Relaxed structures from a DFT study of the etch step *TiCl3 + HCl(g) → *TiCl3-Cl + H (on 1 O) (HCl splitting its H-Cl bond; once the site has reacted with 3 HCl) on bare anatase TiO2(101)

They can include metastable forms and reference structures, such as a clean host or a free molecule. Learned potentials proposed many of the starting structures, and made any amorphous part.

A slab (Cl4H4O96Ti48), relaxed in r2SCAN+rVV10 with the first 36 atoms held:
152
Lattice="11.3252 0 0 0 10.2475 0 0 0 30" pbc="T T F"
O 3.773 1.525 6
O 7.548 1.525 6
O 11.323 1.525 6
O 1.885 6.649 6
O 5.661 6.649 6
O 9.436 6.649 6
O 1.886 3.627 6.66
O 5.661 3.627 6.66
O 9.436 3.627 6.66
O 3.773 8.751 6.66
O 7.548 8.751 6.66
O 11.323 8.751 6.66
Ti 3.774 3.12 6.878
Ti 7.549 3.12 6.878
Ti 11.324 3.12 6.878
Ti 1.886 8.243 6.878
Ti 5.661 8.243 6.878
Ti 9.436 8.243 6.878
Ti 3.773 0.345 7.408
Ti 7.548 0.345 7.408
Ti 11.323 0.345 7.408
O 3.773 5.083 7.402
O 7.548 5.083 7.402
O 11.323 5.083 7.402
Ti 1.885 5.469 7.408
Ti 5.66 5.469 7.408
Ti 9.435 5.469 7.408
O 1.886 10.207 7.402
O 5.661 10.207 7.402
O 9.436 10.207 7.402
O 3.773 2.171 8.378
O 7.549 2.171 8.378
O 11.324 2.171 8.378
O 1.886 7.295 8.378
O 5.661 7.295 8.378
O 9.436 7.295 8.378
O 7.551 10.168 9.446
O 1.885 5.039 9.461
O 5.659 5.037 9.455
O 9.433 5.037 9.463
O 3.773 10.169 9.454
O 11.324 10.165 9.463
Ti 3.773 1.678 10.312
Ti 7.545 1.675 10.318
Ti 11.32 1.663 10.306
Ti 1.889 6.779 10.296
Ti 5.664 6.789 10.319
Ti 9.44 6.788 10.316
O 1.882 2.072 10.378
O 5.659 2.073 10.372
O 9.436 2.07 10.376
O 0 7.195 10.371
O 3.774 7.193 10.373
O 7.554 7.192 10.367
O 11.319 3.564 10.95
O 1.887 8.692 10.942
O 5.663 8.689 10.937
O 9.44 8.687 10.941
O 3.771 3.566 10.953
O 7.548 3.563 10.957
Ti 1.878 3.93 11.047
Ti 9.438 3.943 11.019
Ti 5.658 3.953 11.013
Ti 0.005 9.056 11.023
Ti 3.771 9.068 10.994
Ti 7.552 9.07 10.982
O 3.769 0.624 11.843
O 7.545 0.613 11.838
O 5.679 5.738 11.842
O 1.876 5.756 11.839
O 11.323 0.619 11.852
O 9.453 5.738 11.854
O 7.561 8.664 12.94
O 5.648 3.545 12.98
O 9.436 3.538 12.993
O 1.868 3.564 12.988
O 0 8.667 12.993
O 3.77 8.682 12.959
Ti 1.896 5.337 13.748
Ti 3.769 0.24 13.775
Ti 7.532 0.21 13.791
Ti 11.323 0.222 13.765
Ti 5.676 5.32 13.816
Ti 9.444 5.322 13.796
O 3.784 5.738 13.827
O 1.88 0.617 13.883
O 5.654 0.593 13.87
O 9.433 0.596 13.876
O 0.005 5.723 13.893
O 7.564 5.702 13.86
O 7.534 2.085 14.409
O 5.678 7.216 14.4
O 9.444 7.205 14.438
O 3.776 2.093 14.454
O 11.307 2.088 14.493
Ti 5.656 2.492 14.541
Ti 9.42 2.453 14.547
O 1.89 7.226 14.457
Ti 3.779 7.594 14.476
Ti 7.556 7.61 14.465
Ti 1.878 2.455 14.639
Ti 0.003 7.575 14.568
O 1.948 4.35 15.344
O 3.776 9.392 15.338
O 7.552 9.356 15.322
O 5.683 4.264 15.368
O 9.453 4.252 15.376
O 0.006 9.411 15.351
O 3.863 7.108 16.399
O 7.558 7.114 16.421
O 5.692 2.017 16.472
O 9.274 2.036 16.492
O 1.889 2.183 16.486
O 11.28 7.206 16.537
Ti 1.943 3.828 17.175
O 0.051 4.41 17.235
Ti 0.143 9.023 17.215
Ti 9.526 3.877 17.307
Ti 7.519 8.916 17.344
O 1.905 9.026 17.331
Ti 3.732 9.151 17.265
O 5.714 9.343 17.344
O 9.41 9.482 17.331
Ti 5.733 3.801 17.437
O 3.797 4.235 17.414
O 7.611 4.151 17.482
Ti 3.812 6.143 17.85
Ti 7.584 6.163 17.934
O 3.815 0.53 18.035
Ti 9.244 0.948 17.986
Ti 5.581 1.039 18.004
O 0.075 0.597 18.087
O 9.44 5.669 18.109
O 1.963 5.826 18.066
Ti 0.064 6.113 18.115
O 7.486 0.559 18.223
O 5.707 5.662 18.165
O 5.64 2.686 18.844
O 10.014 2.689 18.759
O 7.563 7.77 18.789
O 3.922 7.825 18.86
O 11.182 7.948 18.858
O 1.483 3.095 19.048
Ti 0.227 1.695 19.428
H 4.624 8.054 19.484
H 1.298 3.869 19.641
H 11.218 8.217 19.782
Cl 0.124 5.415 20.396
Cl 9.675 0.507 20.453
Cl 5.266 0.046 20.691
H 4.004 0.365 20.657
Cl 1.601 0.716 20.977

A slab (Cl3H3O96Ti48), relaxed in r2SCAN+rVV10 with the first 36 atoms held:
150
Lattice="11.3252 0 0 0 10.2475 0 0 0 30" pbc="T T F"
O 3.773 1.525 6
O 7.548 1.525 6
O 11.323 1.525 6
O 1.885 6.649 6
O 5.661 6.649 6
O 9.436 6.649 6
O 1.886 3.627 6.66
O 5.661 3.627 6.66
O 9.436 3.627 6.66
O 3.773 8.751 6.66
O 7.548 8.751 6.66
O 11.323 8.751 6.66
Ti 3.774 3.12 6.878
Ti 7.549 3.12 6.878
Ti 11.324 3.12 6.878
Ti 1.886 8.243 6.878
Ti 5.661 8.243 6.878
Ti 9.436 8.243 6.878
Ti 3.773 0.345 7.408
Ti 7.548 0.345 7.408
Ti 11.323 0.345 7.408
O 3.773 5.083 7.402
O 7.548 5.083 7.402
O 11.323 5.083 7.402
Ti 1.885 5.469 7.408
Ti 5.66 5.469 7.408
Ti 9.435 5.469 7.408
O 1.886 10.207 7.402
O 5.661 10.207 7.402
O 9.436 10.207 7.402
O 3.773 2.171 8.378
O 7.549 2.171 8.378
O 11.324 2.171 8.378
O 1.886 7.295 8.378
O 5.661 7.295 8.378
O 9.436 7.295 8.378
O 7.547 10.166 9.448
O 1.887 5.037 9.464
O 5.657 5.038 9.453
O 9.435 5.037 9.454
O 0.001 10.167 9.454
O 3.774 10.167 9.46
Ti 0.003 1.67 10.308
Ti 3.771 1.674 10.318
Ti 7.542 1.673 10.319
Ti 1.892 6.773 10.311
Ti 5.661 6.792 10.321
Ti 9.436 6.791 10.307
O 1.885 2.071 10.379
O 5.658 2.072 10.373
O 9.437 2.068 10.371
O -0.001 7.191 10.368
O 3.775 7.195 10.375
O 7.551 7.193 10.367
O 7.546 3.564 10.949
O 11.324 3.564 10.947
O 1.889 8.691 10.94
O 5.661 8.688 10.945
O 9.438 8.688 10.937
O 3.771 3.565 10.957
Ti 1.883 3.943 11.047
Ti 9.437 3.935 11.004
Ti 5.658 3.955 11.004
Ti 0.005 9.056 10.998
Ti 3.769 9.07 11.002
Ti 7.549 9.073 10.987
O 0.003 0.617 11.846
O 7.545 0.614 11.84
O 1.889 5.746 11.848
O 5.668 5.737 11.842
O 9.441 5.734 11.84
O 3.769 0.62 11.853
O 7.55 8.666 12.949
O 1.87 3.549 13.001
O 5.651 3.543 12.974
O 9.442 3.527 12.972
O 0.006 8.658 12.956
O 3.77 8.676 12.978
Ti 0.001 0.222 13.762
Ti 3.769 0.224 13.794
Ti 7.538 0.205 13.8
Ti 1.901 5.3 13.802
Ti 5.669 5.323 13.819
Ti 9.436 5.329 13.765
O 3.784 5.73 13.848
O 1.879 0.602 13.894
O 5.655 0.58 13.885
O 9.438 0.601 13.856
O 0.005 5.701 13.865
O 7.553 5.707 13.854
O 7.534 2.085 14.408
O 5.673 7.218 14.406
O 9.441 7.195 14.425
O 3.771 2.086 14.452
O 11.31 2.074 14.502
Ti 5.654 2.493 14.517
Ti 9.421 2.452 14.529
O 1.898 7.212 14.451
Ti 0.012 7.567 14.491
Ti 3.778 7.593 14.498
Ti 7.556 7.61 14.475
Ti 1.883 2.46 14.636
O 9.42 4.261 15.333
O 7.613 9.364 15.335
O 11.312 9.356 15.312
O 1.938 4.313 15.38
O 5.651 4.253 15.366
O 3.771 9.386 15.37
O 3.878 7.092 16.438
O 7.515 7.129 16.42
O 5.666 2.009 16.453
O 1.877 2.125 16.499
O 9.273 2.059 16.484
O 0.009 7.146 16.457
Ti 9.421 3.919 17.249
O 0.011 4.36 17.207
Ti 0.129 9.045 17.209
H 0.772 1.243 17.305
Ti 1.882 3.741 17.312
Ti 3.741 9.146 17.317
O 5.75 9.329 17.332
Ti 5.674 3.78 17.444
O 7.547 4.185 17.434
Ti 7.571 8.937 17.374
O 1.903 9.052 17.359
O 3.743 4.192 17.47
O 9.456 9.423 17.456
O 0.036 0.668 17.643
Ti 0.049 6.109 17.942
Ti 3.779 6.113 17.873
Ti 7.528 6.18 17.922
Ti 5.672 1.011 17.951
Ti 9.397 0.999 18
O 9.405 5.716 18.012
O 1.907 5.777 18.131
O 3.909 0.467 18.173
O 7.567 0.566 18.208
O 5.651 5.65 18.172
O 5.687 2.644 18.833
O 9.8 2.829 18.78
O 7.594 7.761 18.803
O 3.822 7.797 18.89
O 11.24 7.877 18.862
O 1.367 2.928 18.996
H 10.55 8.122 19.492
H 3.244 8.004 19.633
Ti 11.306 2.823 20.019
Cl 10.104 0.579 20.334
Cl 11.084 5.123 20.403
Cl 0.768 2.44 22.069
